Relaxed structures from a DFT study of Ti(N(CH3)2)3 adsorbed on Si-terminated TiSi(210) (axes b < c < a)

They can include metastable forms and reference structures, such as a clean host or a free molecule. Learned potentials proposed many of the starting structures, and made any amorphous part.

A slab (C6H18N3Si64Ti65), relaxed in rev-vdW-DF2 with the first 72 atoms held:
156
Lattice="13.9654 0 0 -0.3216 13.9617 0 0 0 25" pbc="T T F"
Si 6.966 1.031 6
Si 13.211 1.752 6
Si 3.394 4.522 6
Si 9.639 5.242 6
Si -0.178 8.012 6
Si 6.067 8.733 6
Si 10.216 11.503 6
Si 2.496 12.223 6
Ti 4.547 0.161 6.142
Ti 8.825 2.804 6.142
Ti 0.975 3.652 6.142
Ti 5.253 6.295 6.142
Ti 11.369 7.142 6.142
Ti 1.682 9.785 6.142
Ti 7.797 10.633 6.142
Ti 12.075 13.275 6.142
Ti 1.365 0.478 6.636
Ti 5.644 3.121 6.636
Ti 11.759 3.969 6.636
Ti 2.072 6.612 6.636
Ti 8.187 7.459 6.636
Ti 12.466 10.102 6.636
Ti 4.616 10.95 6.636
Ti 8.894 13.593 6.636
Si 10.945 1.531 6.778
Si 3.225 2.251 6.778
Si 7.373 5.021 6.778
Si 13.618 5.742 6.778
Si 3.802 8.511 6.778
Si 10.047 9.232 6.778
Si 0.23 12.002 6.778
Si 6.475 12.723 6.778
Si 1.505 2.589 8.426
Si 7.75 3.309 8.426
Si 11.899 6.079 8.426
Si 4.179 6.8 8.426
Si 8.327 9.57 8.426
Si 0.607 10.29 8.426
Si 4.755 13.06 8.426
Si 11.001 13.781 8.426
Ti 6.936 0.871 8.568
Ti 13.052 1.719 8.568
Ti 3.365 4.362 8.568
Ti 9.48 5.209 8.568
Ti 13.758 7.852 8.568
Ti 5.908 8.7 8.568
Ti 10.186 11.343 8.568
Ti 2.336 12.19 8.568
Ti 3.755 1.188 9.062
Ti 9.87 2.036 9.062
Ti 0.183 4.679 9.062
Ti 6.298 5.526 9.062
Ti 10.577 8.169 9.062
Ti 2.727 9.017 9.062
Ti 7.005 11.66 9.062
Ti 13.12 12.507 9.062
Si 1.336 0.318 9.204
Si 5.484 3.088 9.204
Si 11.73 3.809 9.204
Si 1.913 6.579 9.204
Si 8.158 7.299 9.204
Si 12.306 10.069 9.204
Si 4.586 10.79 9.204
Si 8.735 13.559 9.204
Si 13.582 0.656 10.852
Si 5.862 1.377 10.852
Si 10.01 4.146 10.852
Si 2.29 4.867 10.852
Si 6.438 7.637 10.852
Si 12.683 8.357 10.852
Si 2.866 11.127 10.852
Si 9.112 11.848 10.852
Ti 1.475 2.415 11.033
Ti 7.586 3.267 11.013
Ti 11.869 5.911 11.033
Ti 4.01 6.771 11.03
Ti 8.302 9.405 11.035
Ti 4.727 12.893 11.036
Ti 10.823 13.76 11.046
Ti 0.447 10.248 11.059
Ti 7.975 0.114 11.512
Ti 12.247 2.741 11.509
Ti 4.413 3.598 11.494
Ti 8.7 6.24 11.492
Ti 0.841 7.087 11.502
Ti 5.124 9.728 11.493
Ti 11.226 10.575 11.509
Ti 1.537 13.206 11.512
Si 3.625 1.112 11.618
Si 9.787 1.922 11.64
Si 0.05 4.606 11.612
Si 10.454 8.104 11.618
Si 6.881 11.597 11.621
Si 13.046 12.381 11.63
Si 6.279 5.377 11.666
Si 2.684 8.875 11.7
Ti 5.709 1.358 13.35
Si 4.574 5.686 13.332
Ti 6.41 7.531 13.336
Ti 13.559 0.529 13.356
Ti 9.993 4.041 13.357
Ti 2.133 4.853 13.366
Ti 12.56 8.357 13.352
Ti 2.836 11.021 13.36
Ti 8.978 11.855 13.357
Si 8.147 2.245 13.529
Si 0.351 2.999 13.5
Si 10.776 6.51 13.513
Si 7.197 9.997 13.521
Si 11.429 12.673 13.539
Si 3.612 13.473 13.531
Si 1.063 9.164 13.564
Ti 2.472 1.69 13.732
Ti 12.901 5.201 13.748
Ti 10.411 0.834 13.778
Ti 9.349 8.718 13.751
Ti 13.674 11.289 13.773
Ti 5.775 12.215 13.755
Ti 6.771 4.383 14.042
Si 4.295 3.4 14.108
Si 8.509 6.249 14.13
Ti 3.334 7.74 14.056
Si 4.918 9.758 14.125
Si 12.055 2.726 14.191
Si 0.763 6.885 14.157
Si 11.204 10.396 14.19
Si 1.339 13.186 14.197
Si 7.621 13.91 14.185
Ti 4.463 5.322 15.883
H 1.928 3.056 16.017
N 6.43 4.576 16.217
N 3.778 7.306 16.153
H 5.876 7.706 16.18
H 5.756 2.541 16.326
H 7.413 6.422 16.671
H 1.762 6.962 16.742
H 7.471 2.789 16.756
C 6.457 3.22 16.827
C 4.971 7.902 16.782
H 4.886 9.003 16.851
C 2.283 3.281 17.036
N 3.316 4.287 16.983
C 2.625 7.569 17.041
H 2.336 8.636 16.996
H 8.335 4.968 17.088
C 7.319 5.402 17.06
H 2.65 2.349 17.512
H 1.406 3.632 17.615
H 5.125 7.517 17.812
H 6.194 3.27 17.901
H 6.948 5.445 18.105
H 2.876 7.341 18.094
C 3.777 4.668 18.311
H 4.612 5.402 18.255
H 4.166 3.799 18.875
H 2.979 5.145 18.909

A slab (C6H18N3Si64Ti65, net moment 0.2 μB), relaxed in rev-vdW-DF2 with the first 72 atoms held:
156
Lattice="13.9654 0 0 -0.3216 13.9617 0 0 0 25" pbc="T T F"
Si 6.966 1.031 6
Si 13.211 1.752 6
Si 3.394 4.522 6
Si 9.639 5.242 6
Si -0.178 8.012 6
Si 6.067 8.733 6
Si 10.216 11.503 6
Si 2.496 12.223 6
Ti 4.547 0.161 6.142
Ti 8.825 2.804 6.142
Ti 0.975 3.652 6.142
Ti 5.253 6.295 6.142
Ti 11.369 7.142 6.142
Ti 1.682 9.785 6.142
Ti 7.797 10.633 6.142
Ti 12.075 13.275 6.142
Ti 1.365 0.478 6.636
Ti 5.644 3.121 6.636
Ti 11.759 3.969 6.636
Ti 2.072 6.612 6.636
Ti 8.187 7.459 6.636
Ti 12.466 10.102 6.636
Ti 4.616 10.95 6.636
Ti 8.894 13.593 6.636
Si 10.945 1.531 6.778
Si 3.225 2.251 6.778
Si 7.373 5.021 6.778
Si 13.618 5.742 6.778
Si 3.802 8.511 6.778
Si 10.047 9.232 6.778
Si 0.23 12.002 6.778
Si 6.475 12.723 6.778
Si 1.505 2.589 8.426
Si 7.75 3.309 8.426
Si 11.899 6.079 8.426
Si 4.179 6.8 8.426
Si 8.327 9.57 8.426
Si 0.607 10.29 8.426
Si 4.755 13.06 8.426
Si 11.001 13.781 8.426
Ti 6.936 0.871 8.568
Ti 13.052 1.719 8.568
Ti 3.365 4.362 8.568
Ti 9.48 5.209 8.568
Ti 13.758 7.852 8.568
Ti 5.908 8.7 8.568
Ti 10.186 11.343 8.568
Ti 2.336 12.19 8.568
Ti 3.755 1.188 9.062
Ti 9.87 2.036 9.062
Ti 0.183 4.679 9.062
Ti 6.298 5.526 9.062
Ti 10.577 8.169 9.062
Ti 2.727 9.017 9.062
Ti 7.005 11.66 9.062
Ti 13.12 12.507 9.062
Si 1.336 0.318 9.204
Si 5.484 3.088 9.204
Si 11.73 3.809 9.204
Si 1.913 6.579 9.204
Si 8.158 7.299 9.204
Si 12.306 10.069 9.204
Si 4.586 10.79 9.204
Si 8.735 13.559 9.204
Si 13.582 0.656 10.852
Si 5.862 1.377 10.852
Si 10.01 4.146 10.852
Si 2.29 4.867 10.852
Si 6.438 7.637 10.852
Si 12.683 8.357 10.852
Si 2.866 11.127 10.852
Si 9.112 11.848 10.852
Ti 1.472 2.419 11.037
Ti 7.579 3.273 11.025
Ti 11.87 5.911 11.035
Ti 4.014 6.766 11.038
Ti 8.303 9.404 11.027
Ti 4.724 12.895 11.037
Ti 10.823 13.761 11.045
Ti 0.447 10.251 11.056
Ti 7.976 0.113 11.515
Ti 12.249 2.741 11.509
Ti 4.41 3.593 11.477
Ti 8.694 6.23 11.491
Ti 0.84 7.087 11.508
Ti 5.114 9.732 11.504
Ti 11.227 10.575 11.509
Ti 1.539 13.21 11.51
Si 3.626 1.113 11.62
Si 9.788 1.924 11.639
Si 0.05 4.605 11.618
Si 10.451 8.102 11.621
Si 6.877 11.601 11.616
Si 13.047 12.382 11.629
Si 6.258 5.381 11.666
Si 2.682 8.874 11.699
Ti 5.718 1.365 13.349
Ti 2.134 4.853 13.341
Ti 6.382 7.528 13.327
Ti 13.562 0.534 13.357
Ti 9.978 4.052 13.357
Si 4.581 5.673 13.424
Ti 12.558 8.362 13.353
Ti 2.858 11.011 13.364
Ti 8.982 11.859 13.354
Si 8.154 2.23 13.539
Si 0.357 3.004 13.529
Si 10.771 6.514 13.525
Si 7.201 10.002 13.477
Si 11.432 12.676 13.538
Si 3.619 13.476 13.532
Si 1.061 9.177 13.558
Ti 2.489 1.706 13.747
Ti 10.417 0.835 13.776
Ti 12.908 5.215 13.754
Ti 9.346 8.727 13.758
Ti 13.678 11.295 13.772
Ti 5.78 12.209 13.76
Ti 6.803 4.355 14.014
Ti 3.334 7.762 14.04
Si 4.316 3.389 14.084
Si 8.48 6.275 14.112
Si 12.05 2.736 14.187
Si 0.774 6.905 14.171
Si 4.949 9.748 14.159
Si 11.206 10.4 14.193
Si 1.348 13.188 14.19
Si 7.625 13.902 14.193
Ti 5.713 6.648 15.856
H 7.956 9.111 16.014
H 3.019 5.196 16.117
N 6.542 4.73 16.206
N 3.71 7.22 16.157
H 4.63 3.826 16.572
H 8.522 5.473 16.574
C 2.953 6.096 16.747
H 8.335 3.716 16.792
H 1.881 6.352 16.836
H 4.132 9.226 16.758
H 6.017 2.786 16.935
C 7.839 4.694 16.932
H 2.415 8.748 16.9
C 5.651 3.829 16.973
N 6.721 7.754 17.022
C 3.459 8.4 17.018
C 7.756 8.759 17.04
H 8.695 8.368 17.48
H 7.448 9.644 17.633
H 3.324 5.853 17.765
H 5.615 4.131 18.039
H 7.677 4.832 18.018
H 3.6 8.143 18.085
H 5.562 6.544 18.332
C 6.328 7.347 18.365
H 7.187 6.95 18.939
H 5.888 8.187 18.934

A slab (C6H18N3Si64Ti65), relaxed in rev-vdW-DF2 with the first 72 atoms held:
156
Lattice="13.9654 0 0 -0.3216 13.9617 0 0 0 25" pbc="T T F"
Si 6.966 1.031 6
Si 13.211 1.752 6
Si 3.394 4.522 6
Si 9.639 5.242 6
Si -0.178 8.012 6
Si 6.067 8.733 6
Si 10.216 11.503 6
Si 2.496 12.223 6
Ti 4.547 0.161 6.142
Ti 8.825 2.804 6.142
Ti 0.975 3.652 6.142
Ti 5.253 6.295 6.142
Ti 11.369 7.142 6.142
Ti 1.682 9.785 6.142
Ti 7.797 10.633 6.142
Ti 12.075 13.275 6.142
Ti 1.365 0.478 6.636
Ti 5.644 3.121 6.636
Ti 11.759 3.969 6.636
Ti 2.072 6.612 6.636
Ti 8.187 7.459 6.636
Ti 12.466 10.102 6.636
Ti 4.616 10.95 6.636
Ti 8.894 13.593 6.636
Si 10.945 1.531 6.778
Si 3.225 2.251 6.778
Si 7.373 5.021 6.778
Si 13.618 5.742 6.778
Si 3.802 8.511 6.778
Si 10.047 9.232 6.778
Si 0.23 12.002 6.778
Si 6.475 12.723 6.778
Si 1.505 2.589 8.426
Si 7.75 3.309 8.426
Si 11.899 6.079 8.426
Si 4.179 6.8 8.426
Si 8.327 9.57 8.426
Si 0.607 10.29 8.426
Si 4.755 13.06 8.426
Si 11.001 13.781 8.426
Ti 6.936 0.871 8.568
Ti 13.052 1.719 8.568
Ti 3.365 4.362 8.568
Ti 9.48 5.209 8.568
Ti 13.758 7.852 8.568
Ti 5.908 8.7 8.568
Ti 10.186 11.343 8.568
Ti 2.336 12.19 8.568
Ti 3.755 1.188 9.062
Ti 9.87 2.036 9.062
Ti 0.183 4.679 9.062
Ti 6.298 5.526 9.062
Ti 10.577 8.169 9.062
Ti 2.727 9.017 9.062
Ti 7.005 11.66 9.062
Ti 13.12 12.507 9.062
Si 1.336 0.318 9.204
Si 5.484 3.088 9.204
Si 11.73 3.809 9.204
Si 1.913 6.579 9.204
Si 8.158 7.299 9.204
Si 12.306 10.069 9.204
Si 4.586 10.79 9.204
Si 8.735 13.559 9.204
Si 13.582 0.656 10.852
Si 5.862 1.377 10.852
Si 10.01 4.146 10.852
Si 2.29 4.867 10.852
Si 6.438 7.637 10.852
Si 12.683 8.357 10.852
Si 2.866 11.127 10.852
Si 9.112 11.848 10.852
Ti 1.481 2.423 11.027
Ti 11.867 5.914 11.036
Ti 4.001 6.781 11.045
Ti 8.294 9.4 11.037
Ti 0.435 10.254 11.026
Ti 4.726 12.892 11.035
Ti 10.835 13.747 11.038
Ti 7.59 3.27 11.056
Ti 7.984 0.106 11.508
Ti 12.257 2.751 11.504
Ti 4.405 3.594 11.509
Ti 8.683 6.229 11.51
Ti 0.833 7.094 11.515
Ti 5.106 9.722 11.509
Ti 11.232 10.574 11.478
Ti 1.551 13.211 11.49
Si 3.629 1.121 11.621
Si 0.055 4.621 11.616
Si 6.225 5.401 11.629
Si 10.448 8.095 11.62
Si 2.645 8.905 11.64
Si 6.872 11.586 11.618
Si 9.826 1.894 11.698
Si 13.08 12.362 11.667
Ti 13.525 0.547 13.326
Ti 12.54 8.346 13.349
Ti 8.956 11.834 13.341
Ti 5.736 1.381 13.352
Ti 10.002 4.03 13.364
Ti 2.159 4.879 13.354
Ti 6.419 7.515 13.357
Ti 2.834 11.034 13.357
Si 11.403 12.654 13.425
Si 0.378 3.021 13.476
Si 4.61 5.695 13.538
Si 10.763 6.496 13.532
Si 1.01 9.212 13.539
Si 7.179 9.985 13.529
Si 3.627 13.496 13.525
Si 8.205 2.197 13.557
Ti 9.312 8.688 13.747
Ti 2.524 1.747 13.758
Ti 6.856 4.314 13.772
Ti 12.924 5.228 13.76
Ti 3.273 7.816 13.776
Ti 5.764 12.196 13.754
Ti 10.478 0.782 14.039
Ti 13.625 11.338 14.016
Si 11.139 10.37 14.085
Si 1.337 13.257 14.112
Si 12.093 2.767 14.159
Si 4.384 3.42 14.193
Si 8.492 6.207 14.19
Si 0.803 6.922 14.193
Si 4.907 9.717 14.187
Si 7.596 13.886 14.171
Ti 12.534 13.635 15.856
H 1.136 2.132 16.007
H 9.849 12.174 16.117
N 10.852 0.24 16.157
N 13.366 11.72 16.209
H 11.459 10.804 16.574
H 1.376 12.473 16.576
C 9.777 13.074 16.746
H 11.261 2.249 16.756
H 1.197 10.716 16.803
H 8.704 13.325 16.833
H 9.547 1.762 16.895
H 12.851 9.776 16.945
C 0.696 11.693 16.938
N 13.86 0.786 17.019
C 10.592 1.42 17.016
C 0.932 1.789 17.034
C 12.478 10.817 16.978
H 1.868 1.397 17.48
H 0.625 2.678 17.621
H 10.148 12.834 17.765
H 12.437 11.124 18.042
H 0.532 11.836 18.022
H 10.732 1.165 18.083
H 12.376 13.547 18.335
C 13.463 0.388 18.363
H 13.021 1.232 18.926
H 0.033 13.957 18.944

A slab (C6H18N3Si64Ti65), relaxed in rev-vdW-DF2 with the first 72 atoms held:
156
Lattice="13.9654 0 0 -0.3216 13.9617 0 0 0 25" pbc="T T F"
Si 6.966 1.031 6
Si 13.211 1.752 6
Si 3.394 4.522 6
Si 9.639 5.242 6
Si -0.178 8.012 6
Si 6.067 8.733 6
Si 10.216 11.503 6
Si 2.496 12.223 6
Ti 4.547 0.161 6.142
Ti 8.825 2.804 6.142
Ti 0.975 3.652 6.142
Ti 5.253 6.295 6.142
Ti 11.369 7.142 6.142
Ti 1.682 9.785 6.142
Ti 7.797 10.633 6.142
Ti 12.075 13.275 6.142
Ti 1.365 0.478 6.636
Ti 5.644 3.121 6.636
Ti 11.759 3.969 6.636
Ti 2.072 6.612 6.636
Ti 8.187 7.459 6.636
Ti 12.466 10.102 6.636
Ti 4.616 10.95 6.636
Ti 8.894 13.593 6.636
Si 10.945 1.531 6.778
Si 3.225 2.251 6.778
Si 7.373 5.021 6.778
Si 13.618 5.742 6.778
Si 3.802 8.511 6.778
Si 10.047 9.232 6.778
Si 0.23 12.002 6.778
Si 6.475 12.723 6.778
Si 1.505 2.589 8.426
Si 7.75 3.309 8.426
Si 11.899 6.079 8.426
Si 4.179 6.8 8.426
Si 8.327 9.57 8.426
Si 0.607 10.29 8.426
Si 4.755 13.06 8.426
Si 11.001 13.781 8.426
Ti 6.936 0.871 8.568
Ti 13.052 1.719 8.568
Ti 3.365 4.362 8.568
Ti 9.48 5.209 8.568
Ti 13.758 7.852 8.568
Ti 5.908 8.7 8.568
Ti 10.186 11.343 8.568
Ti 2.336 12.19 8.568
Ti 3.755 1.188 9.062
Ti 9.87 2.036 9.062
Ti 0.183 4.679 9.062
Ti 6.298 5.526 9.062
Ti 10.577 8.169 9.062
Ti 2.727 9.017 9.062
Ti 7.005 11.66 9.062
Ti 13.12 12.507 9.062
Si 1.336 0.318 9.204
Si 5.484 3.088 9.204
Si 11.73 3.809 9.204
Si 1.913 6.579 9.204
Si 8.158 7.299 9.204
Si 12.306 10.069 9.204
Si 4.586 10.79 9.204
Si 8.735 13.559 9.204
Si 13.582 0.656 10.852
Si 5.862 1.377 10.852
Si 10.01 4.146 10.852
Si 2.29 4.867 10.852
Si 6.438 7.637 10.852
Si 12.683 8.357 10.852
Si 2.866 11.127 10.852
Si 9.112 11.848 10.852
Ti 1.476 2.42 11.033
Ti 7.581 3.281 11.029
Ti 11.874 5.914 11.035
Ti 8.298 9.403 11.036
Ti 0.429 10.27 11.046
Ti 4.725 12.887 11.033
Ti 10.836 13.739 11.013
Ti 4.019 6.758 11.059
Ti 7.985 0.108 11.493
Ti 12.272 2.749 11.492
Ti 4.412 3.596 11.502
Ti 8.696 6.238 11.493
Ti 0.832 7.085 11.509
Ti 5.109 9.716 11.512
Ti 11.225 10.585 11.512
Ti 1.532 13.212 11.509
Si 3.622 1.115 11.612
Si 0.061 4.614 11.618
Si 10.453 8.107 11.621
Si 2.652 8.89 11.63
Si 6.875 11.583 11.618
Si 13.037 12.394 11.64
Si 9.851 1.887 11.666
Si 6.256 5.385 11.7
Si 8.145 2.196 13.331
Ti 9.982 4.04 13.336
Ti 8.959 11.829 13.35
Ti 13.564 0.551 13.357
Ti 5.705 1.363 13.366
Ti 2.166 4.866 13.352
Ti 6.408 7.53 13.36
Ti 12.55 8.365 13.357
Ti 2.844 11 13.356
Si 0.382 3.019 13.513
Si 10.769 6.506 13.521
Si 1.035 9.183 13.539
Si 7.184 9.982 13.532
Si 11.397 12.716 13.529
Si 3.602 13.47 13.502
Si 4.634 5.673 13.564
Ti 2.507 1.71 13.748
Ti 5.722 12.161 13.733
Ti 12.92 5.228 13.751
Ti 3.28 7.799 13.773
Ti 9.347 8.724 13.755
Ti 13.661 11.305 13.778
Ti 10.342 0.894 14.043
Si 12.081 2.758 14.131
Ti 6.904 4.249 14.057
Si 8.49 6.266 14.124
Si 7.545 13.871 14.106
Si 4.334 3.394 14.156
Si 0.81 6.905 14.19
Si 4.91 9.695 14.197
Si 11.192 10.42 14.185
Si 1.339 13.197 14.191
Ti 8.03 1.829 15.882
H 5.197 13.491 16.015
N 9.997 1.085 16.217
N 7.343 3.813 16.154
H 9.437 4.231 16.187
H 9.006 13.01 16.326
H 10.972 2.935 16.669
H 5.328 3.456 16.74
C 8.53 4.416 16.788
H 10.722 13.263 16.756
C 9.706 13.692 16.827
H 8.434 5.516 16.86
N 6.889 0.782 16.978
C 6.187 4.069 17.04
H 5.891 5.133 16.994
C 5.558 13.715 17.033
H 11.899 1.486 17.09
C 10.882 1.916 17.061
H 5.949 12.787 17.496
H 5 0.079 17.622
H 8.685 4.029 17.817
H 9.444 13.741 17.901
H 10.509 1.958 18.105
H 6.437 3.843 18.094
H 8.164 1.922 18.249
C 7.342 1.172 18.306
H 7.747 0.312 18.873
H 6.535 1.638 18.902
